Relaxed point defects in N5Ti3Sc3 (C2/m)

Each is one defect in a periodic cell, named by the atoms that it adds and removes. Nearby atoms may have rearranged, and its site needn't be the most stable one. Unless it was free, the lattice is the bulk crystal's, which may come from another functional.

One interstitial O atom (N30OSc18Ti18), relaxed in r2SCAN with the lattice free:
67
Lattice="-0.0034 -9.2471 0.0018 8.005 -4.6206 -0.0022 0.8876 4.6219 10.0915" pbc="T T T"
Ti 7.13 -12.409 1.201
Ti 4.511 -10.691 1.199
Ti 1.69 -9.152 1.163
Ti 7.005 -9.213 1.199
Ti 4.415 -7.785 1.157
Ti 1.877 -6.114 1.153
Ti 7.165 -6.056 1.2
Ti 4.34 -4.581 1.202
Ti 1.816 -3.158 1.204
N 6.218 -10.764 2.332
N 3.554 -9.234 2.338
N 0.867 -7.688 2.342
N 6.224 -7.678 2.319
N 3.551 -6.133 2.344
N 0.872 -4.595 2.318
N 6.217 -4.605 2.335
N 3.548 -3.058 2.333
N 0.882 -1.529 2.32
Sc 7.996 -10.766 3.667
Sc 5.334 -9.221 3.719
Sc 2.657 -7.679 3.69
Sc 7.993 -7.682 3.676
Sc 5.326 -6.148 3.664
Sc 2.656 -4.608 3.721
Sc 8.001 -4.602 3.719
Sc 5.332 -3.058 3.68
Sc 2.658 -1.517 3.661
N 7.106 -9.221 4.989
N 4.436 -7.686 4.995
N 1.77 -6.142 4.993
N 7.115 -6.144 4.995
N 4.435 -4.596 4.996
N 1.774 -3.054 5
N 7.109 -3.06 4.989
N 4.433 -1.518 4.999
N 1.774 0.015 5.002
Sc 3.562 0.039 6.242
Sc 6.218 -7.682 6.304
Sc 3.55 -6.142 6.32
Sc 0.874 -4.601 6.262
Sc 6.214 -4.602 6.262
Sc 3.561 -3.073 6.269
Sc 0.862 -1.522 6.293
Sc 6.222 -1.519 6.314
Sc 0.88 1.567 6.297
N 2.653 -4.602 7.64
N 8.006 -4.613 7.646
N 5.332 -3.059 7.637
O 2.665 -1.51 7.599
N 7.994 -1.514 7.646
N 2.669 1.561 7.644
N 7.999 -7.67 7.663
N 5.329 -6.15 7.663
N 5.327 0.028 7.654
Ti 7.049 -6.055 8.777
Ti 4.515 -4.518 8.822
Ti 7.085 -3.154 8.786
Ti 7.205 0.024 8.779
Ti 1.85 0.087 8.811
Ti 4.398 1.47 8.778
Ti 1.694 3.172 8.781
Ti 1.763 -3.206 8.852
Ti 4.396 -1.471 8.858
N 8.874 -9.237 10.041
N 6.221 -4.604 10.036
N 3.538 -3.057 10.028
N 3.545 0.032 10.038
